Relaxed point defects in Co2GaGe2 (P-3m1)

Each is one defect in a periodic cell, named by the atoms that it adds and removes. Nearby atoms may have rearranged, and its site needn't be the most stable one. Unless it was free, the lattice is the bulk crystal's, which may come from another functional.

One Co vacancy (Co23Ga12Ge24), relaxed in r2SCAN:
59
Lattice="8.1066 0 -4.7177 -4.0533 7.0206 -4.7177 4.0533 7.0206 4.7177" pbc="T T T"
Ge 2.019 5.831 -6.356
Ge 6.081 5.838 -6.361
Ge 4.053 9.361 -6.418
Co 4.042 4.687 -5.447
Co 2.028 8.199 -5.44
Co 6.072 8.188 -5.44
Ga 6.117 3.484 -4.763
Ga 2.033 3.504 -4.705
Ga 0.01 7.016 -4.71
Ga 4.057 7.021 -4.722
Ga 8.106 7.032 -4.71
Ga 6.078 10.534 -4.722
Co 4.097 2.345 -4.003
Co 6.094 5.814 -4.002
Co -2.052 5.886 -4.003
Co 2.029 5.853 -3.996
Co -0.038 9.367 -4.002
Co 4.053 9.361 -3.997
Co 8.104 9.362 -3.996
Co 6.105 12.901 -4.002
Ge 6.033 1.136 -3.07
Ge 0.009 4.655 -3.067
Ge 4.063 4.678 -3.084
Ge 8.101 4.738 -3.07
Ge -1.974 8.167 -3.07
Ge 2.037 8.195 -3.078
Ge 6.071 8.197 -3.078
Ge 4.052 11.689 -3.078
Ge 8.104 11.711 -3.084
Ge 4.042 2.345 -1.643
Ge 2.04 5.856 -1.645
Ge 6.067 5.867 -1.638
Ge 10.143 5.858 -1.643
Ge 0.02 9.364 -1.638
Ge 4.053 9.361 -1.627
Ge 8.096 9.369 -1.645
Ge 2.025 12.857 -1.645
Ge 0 2.34 -1.526
Co 2.016 1.183 -0.704
Co -0.005 4.664 -0.704
Co 4.065 4.687 -0.729
Co 8.113 4.675 -0.723
Co 2.023 8.187 -0.713
Co 6.085 8.19 -0.713
Co 10.15 8.194 -0.704
Co 0 11.688 -0.729
Co 4.052 11.706 -0.713
Ga 0.004 0.045 -0.046
Ga 1.986 3.491 -0.046
Ga 6.078 3.507 -0.004
Ga 4.045 7.019 0.013
Ga 8.097 7.014 0.008
Ga 2.029 10.539 0.013
Co 2.009 5.81 0.714
Co 6.081 5.847 0.722
Co 4.053 9.361 0.745
Ge 4.046 4.673 1.633
Ge 2.044 8.211 1.651
Ge 6.053 8.196 1.651

One Ga vacancy (Co24Ga11Ge24), relaxed in r2SCAN:
59
Lattice="8.1066 0 -4.7177 -4.0533 7.0206 -4.7177 4.0533 7.0206 4.7177" pbc="T T T"
Ge 2.007 5.84 -6.358
Ge 6.098 5.839 -6.358
Ge 4.054 9.383 -6.358
Co 4.059 4.69 -5.452
Co 2.032 8.181 -5.452
Co 6.068 8.191 -5.452
Ga 2.027 3.51 -4.718
Ga 6.096 3.518 -4.7
Ga -0.002 7.003 -4.7
Ga 4.053 7.021 -4.702
Ga 6.065 10.541 -4.7
Co 4.045 2.361 -4.012
Co 8.119 2.371 -3.993
Co -2.006 5.824 -3.993
Co 2.03 5.845 -4
Co 6.083 5.856 -4
Co 8.093 9.343 -4.012
Co 0.023 9.358 -4.012
Co 4.047 9.361 -4
Co 6.047 12.866 -3.993
Ge 6.215 1.099 -3.115
Ge -0.017 4.615 -3.054
Ge 4.058 4.666 -3.073
Ge 8.172 4.698 -3.054
Ge -2.156 8.11 -3.115
Ge 2.012 8.194 -3.073
Ge 6.09 8.202 -3.073
Ge 4.005 11.749 -3.054
Ge 8.101 11.853 -3.115
Ge 4.102 2.292 -1.664
Ge -0.066 9.343 -1.664
Ge 8.124 9.427 -1.664
Ge 0.005 2.188 -1.602
Ge 2.016 5.839 -1.645
Ge 6.095 5.847 -1.645
Ge 10.263 5.931 -1.602
Ge 4.049 9.375 -1.645
Ge 1.892 12.943 -1.602
Co 2.06 1.175 -0.725
Co 0.014 4.698 -0.705
Co 4.059 4.68 -0.717
Co 8.084 4.684 -0.705
Co 2.024 8.185 -0.717
Co 6.077 8.196 -0.717
Co 10.112 8.217 -0.725
Co -0.012 11.67 -0.725
Co 4.062 11.68 -0.705
Ga 2.041 3.5 -0.018
Ga 6.08 3.51 0
Ga 0 7.021 0
Ga 4.053 7.021 -0.016
Ga 8.108 7.038 -0.018
Ga 2.01 10.523 -0.018
Co 2.038 5.85 0.734
Co 6.074 5.861 0.734
Co 4.048 9.351 0.734
Ge 4.052 4.659 1.64
Ge 2.008 8.202 1.64
Ge 6.099 8.201 1.64

One Ge vacancy (Co24Ga12Ge23, net moment 4.7 μB), relaxed in r2SCAN:
59
Lattice="8.1066 0 -4.7177 -4.0533 7.0206 -4.7177 4.0533 7.0206 4.7177" pbc="T T T"
Ge 1.998 5.796 -6.39
Ge 6.067 5.856 -6.375
Co 4.098 9.386 -6.401
Co 4.026 4.736 -5.454
Co 6.016 8.188 -5.438
Ga 6.067 3.528 -4.773
Ga 3.945 7.14 -4.847
Ga 2.076 10.371 -4.844
Ga 6.056 10.523 -4.806
Ga 2.039 3.506 -4.721
Ga 0.024 7.046 -4.655
Ga 8.1 7.009 -4.704
Co 8.12 2.342 -4.065
Co 4.099 2.341 -4.008
Co -2.061 5.858 -4.006
Co 2.039 5.895 -4.035
Co 6.088 5.857 -4.015
Co 0.028 9.344 -4.035
Co 8.074 9.354 -4.031
Co 6.062 12.895 -4.016
Co 4.081 9.375 -3.939
Ge 2.052 8.206 -3.189
Ge 8.105 4.589 -3.077
Ge -0.011 4.693 -3.081
Ge 4.062 4.737 -3.102
Ge -2.108 8.235 -3.075
Ge 6.063 8.178 -3.07
Ge 4.035 11.667 -3.071
Ge 8.088 11.684 -3.102
Ge 6.189 1.234 -3.018
Ge -0.008 2.34 -1.679
Ge 4.005 2.367 -1.677
Ge 2.026 5.892 -1.668
Ge 6.098 5.855 -1.655
Ge 10.14 5.858 -1.669
Ge 0.042 9.325 -1.674
Ge 8.096 9.351 -1.659
Ge 4.036 9.336 -1.63
Ge 2.045 12.864 -1.65
Co 10.129 8.196 -0.75
Co 2.076 1.163 -0.735
Co 4.106 4.639 -0.738
Co 8.078 4.63 -0.719
Co 0.007 4.688 -0.742
Co 2.022 8.178 -0.732
Co 6.102 8.185 -0.708
Co -0.015 11.685 -0.746
Co 4.067 11.748 -0.699
Ga 2.044 3.519 -0.063
Ga 4.059 6.998 -0.008
Ga 8.122 7.021 0.022
Ga 2.026 10.532 -0.01
Co 2.03 5.818 0.697
Co 6.102 5.827 0.705
Co 4.064 9.363 0.698
Ge 4.095 4.657 1.618
Ge 2.017 8.185 1.616
Ge 6.073 8.17 1.63
Ga 4.048 7.013 4.661
